Relaxed structures from a DFT study of the CsCl-type RuAl(110) / about 10 Å of melt-quenched Ta3SiN2 / CsCl-type RuAl(110) junction

They can include metastable forms and reference structures, such as a clean host or a free molecule. Learned potentials proposed many of the starting structures, and made any amorphous part.

One of the parted halves (Al30N13Ru30Si8Ta19), relaxed in r2SCAN with the first 24 atoms held:
100
Lattice="8.9491 0 0 2.983 8.4373 0 0 0 43" pbc="T T F"
Al 1.492 0 6.5
Al 4.475 0 6.5
Al 7.458 0 6.5
Ru 2.983 2.109 6.5
Ru 5.966 2.109 6.5
Ru 8.949 2.109 6.5
Al 1.492 4.219 6.5
Al 4.475 4.219 6.5
Al 7.458 4.219 6.5
Ru 2.983 6.328 6.5
Ru 5.966 6.328 6.5
Ru 8.949 6.328 6.5
Ru 0 0 8.609
Ru 2.983 0 8.609
Ru 5.966 0 8.609
Al 1.492 2.109 8.609
Al 4.475 2.109 8.609
Al 7.458 2.109 8.609
Ru 2.983 4.219 8.609
Ru 5.966 4.219 8.609
Ru 8.949 4.219 8.609
Al 4.475 6.328 8.609
Al 7.458 6.328 8.609
Al 10.441 6.328 8.609
Al 1.504 0.005 10.712
Ru 2.987 2.117 10.724
Ru 5.963 2.098 10.718
Ru 8.947 2.098 10.722
Al 4.487 4.217 10.693
Al 7.446 4.21 10.707
Al 10.437 4.215 10.695
Ru 2.99 6.327 10.7
Ru 5.965 6.325 10.706
Ru 8.947 6.316 10.705
Al 7.443 8.434 10.686
Al 10.44 8.432 10.701
Ru 3.012 0.018 12.842
Ru 8.945 0.008 12.815
Ru 2.998 4.236 12.795
Ru 5.948 4.21 12.828
Ru 8.947 4.177 12.802
Al 4.508 6.35 12.814
Al 7.431 6.309 12.802
Al 10.452 6.33 12.786
Ru 8.908 8.429 12.791
Al 1.496 2.104 12.865
Al 4.48 2.124 12.88
Al 7.429 2.105 12.864
Al 1.561 0.025 14.813
Al 7.311 0.033 14.756
Al 1.562 4.198 14.767
Al 7.455 4.252 14.804
Al 4.495 0.006 14.916
Al 4.412 4.334 14.863
Ru 8.959 6.285 14.939
Ru 3.03 6.464 15.02
Ru 2.995 2.145 15.119
Ru 5.997 6.357 15.14
Ru 8.942 2.06 15.19
Ru 5.883 2.227 15.169
Si 10.493 6.003 16.643
Si 8.639 0.057 16.842
Si 4.37 2.102 17.107
Ta 9.033 3.685 17.115
Ta 5.982 4.015 17.145
Ta 7.809 6.354 17.258
Ta 4.628 6.661 17.345
Ta 1.964 1.269 17.361
Ta 2.97 4.254 17.91
N 7.482 3.016 18.169
N 6.165 5.78 18.406
N 8.467 7.906 18.487
Ta 6.611 1.305 18.608
N 1.233 2.676 18.554
N 8.819 5.23 18.709
N 5.361 8.291 18.812
Ta 10.274 6.815 18.97
N 3.47 6.126 19.097
Si 4.134 0.223 19.353
Ta 7.091 4.387 19.75
Ta 4.59 2.712 19.923
N 7.859 0.424 20.082
Ta 1.005 1.008 20.123
Ta 9.771 3.946 20.174
Ta 5.38 6.79 20.302
N 5.24 4.682 20.568
Ta 3.204 5.02 20.822
N 10.232 5.901 20.929
Ta 6.54 1.651 21.523
Si 2.454 2.566 21.602
Ta 10.954 7.679 21.712
Ta 8.325 6.105 21.766
Ta 3.888 0.274 21.938
N 3.894 6.542 22.023
N 8.963 8.124 22.14
Si 8.106 3.567 22.159
N 6.475 6.664 22.276
Ta 5.864 4.723 22.434
Si 4.349 8.288 22.471
Si 4.403 2.666 22.867

One of the parted halves (Al30N5Ru30SiTa8), relaxed in r2SCAN with the first 24 atoms held:
74
Lattice="8.9491 0 0 2.983 8.4373 0 0 0 43" pbc="T T F"
Ru 2.69 1.44 33.17
Ru 5.673 1.44 33.17
Ru 8.656 1.44 33.17
Al 4.181 3.55 33.17
Al 7.165 3.55 33.17
Al 10.148 3.55 33.17
Ru 2.69 5.659 33.17
Ru 5.673 5.659 33.17
Ru 8.656 5.659 33.17
Al 4.181 7.768 33.17
Al 7.165 7.768 33.17
Al 10.148 7.768 33.17
Al 1.198 1.44 35.279
Al 4.181 1.44 35.279
Al 7.165 1.44 35.279
Ru 2.69 3.55 35.279
Ru 5.673 3.55 35.279
Ru 8.656 3.55 35.279
Al 4.181 5.659 35.279
Al 7.165 5.659 35.279
Al 10.148 5.659 35.279
Ru 5.673 7.768 35.279
Ru 8.656 7.768 35.279
Ru 11.639 7.768 35.279
N 7.346 2.412 23.443
N 4.159 0.478 23.524
N 2.901 5.331 23.896
N 5.773 5.639 24.049
Ta 5.714 1.49 24.318
Ta 2.669 1.403 24.447
Ta 7.108 4.09 24.432
Ta 4.143 6.88 24.403
Ta 7.138 7.201 24.503
Ta 8.673 1.474 24.552
Ta 1.533 4.118 24.594
Ta 4.345 4.044 24.67
Si 10.032 7.774 24.897
N 1.214 0.235 25.481
Ru 8.642 3.463 26.476
Ru 5.723 3.52 26.746
Ru 2.67 3.556 26.713
Ru 8.599 7.734 26.738
Ru 5.669 7.786 26.674
Ru 11.657 7.76 26.692
Al 4.204 1.463 26.844
Al 7.107 1.386 26.925
Al 1.23 1.513 27.032
Al 4.21 5.636 26.955
Al 7.165 5.623 26.974
Al 10.119 5.663 26.958
Ru 2.687 5.671 28.93
Ru 2.715 1.447 28.976
Ru 5.65 1.425 28.961
Ru 8.649 1.447 28.954
Al 7.171 3.536 28.958
Al 4.196 3.561 28.96
Al 10.141 3.561 28.965
Ru 8.656 5.647 28.955
Ru 5.678 5.668 28.952
Al 4.185 7.779 28.984
Al 7.148 7.762 28.951
Al 10.148 7.768 28.953
Al 1.197 1.442 31.072
Al 4.187 1.443 31.091
Al 7.158 1.442 31.071
Ru 8.656 3.549 31.068
Ru 2.69 3.552 31.067
Ru 5.675 3.553 31.068
Al 4.178 5.657 31.067
Al 7.161 5.654 31.076
Al 10.155 5.655 31.072
Ru 5.675 7.767 31.079
Ru 8.656 7.76 31.072
Ru 11.636 7.769 31.076
